Relaxed crystal structures

KSbO3 (P-31m), relaxed in r2SCAN:
{"group": "P-31m", "cell": {"a": 5.383, "c": 6.613}, "sites": [["K", "2c", "1/3", "2/3", 0], ["Sb", "2d", "1/3", "2/3", 0.5], ["O", "6k", 0.3995, 0, 0.3252]]}

RbSbO3 (P3), relaxed in r2SCAN:
{"group": "P3", "cell": {"a": 5.431, "c": 19.762}, "sites": [["Rb", "1a", 0, 0, 0.01], ["Rb", "1b", "1/3", "2/3", 0.3102], ["Rb", "1a", 0, 0, 0.3657], ["Rb", "1a", 0, 0, 0.6397], ["Rb", "1c", "2/3", "1/3", 0.6944], ["Rb", "1c", "2/3", "1/3", 0.979], ["Sb", "1a", 0, 0, 0.176], ["Sb", "1c", "2/3", "1/3", 0.1755], ["Sb", "1c", "2/3", "1/3", 0.5026], ["Sb", "1b", "1/3", "2/3", 0.5059], ["Sb", "1b", "1/3", "2/3", 0.8332], ["Sb", "1a", 0, 0, 0.8325], ["O", "3d", 0.3346, 0.2706, 0.1178], ["O", "3d", 0.3326, 0.0753, 0.2341], ["O", "3d", 0.0033, 0.5996, 0.4467], ["O", "3d", 0.9968, 0.4038, 0.5626], ["O", "3d", 0.6669, 0.9303, 0.7755], ["O", "3d", 0.6673, 0.7308, 0.8909]]}

PbGeO3 (R-3), relaxed in r2SCAN:
{"group": "R-3", "cell": {"a": 15.9, "c": 7.445}, "sites": [["Pb", "18f", 0.4517, 0.3633, 0.9419], ["Ge", "18f", 0.1835, 0.2044, 0.0416], ["O", "18f", 0.0828, 0.1763, 0.8987], ["O", "18f", 0.2813, 0.2707, 0.8962], ["O", "18f", 0.1825, 0.2651, 0.2346]]}

PbSiO3 (R-3), relaxed in r2SCAN:
{"group": "R-3", "cell": {"a": 15.398, "c": 7.294}, "sites": [["Pb", "18f", 0.4494, 0.3604, 0.9391], ["Si", "18f", 0.1781, 0.2046, 0.0374], ["O", "18f", 0.0765, 0.1757, 0.9171], ["O", "18f", 0.272, 0.2721, 0.9021], ["O", "18f", 0.1798, 0.2623, 0.224]]}

RbBiO3 (P3), relaxed in r2SCAN:
{"group": "P3", "cell": {"a": 5.729, "c": 19.753}, "sites": [["Rb", "1a", 0, 0, 0.003], ["Rb", "1b", "1/3", "2/3", 0.3055], ["Rb", "1a", 0, 0, 0.3618], ["Rb", "1a", 0, 0, 0.6333], ["Rb", "1c", "2/3", "1/3", 0.6889], ["Rb", "1c", "2/3", "1/3", 0.975], ["Bi", "1a", 0, 0, 0.1721], ["Bi", "1c", "2/3", "1/3", 0.1724], ["Bi", "1c", "2/3", "1/3", 0.496], ["Bi", "1b", "1/3", "2/3", 0.502], ["Bi", "1b", "1/3", "2/3", 0.8266], ["Bi", "1a", 0, 0, 0.8255], ["O", "3d", 0.3356, 0.2649, 0.1098], ["O", "3d", 0.3315, 0.0793, 0.235], ["O", "3d", 0.0061, 0.5984, 0.4374], ["O", "3d", 0.994, 0.4051, 0.5615], ["O", "3d", 0.6671, 0.9268, 0.7645], ["O", "3d", 0.6677, 0.7304, 0.888]]}
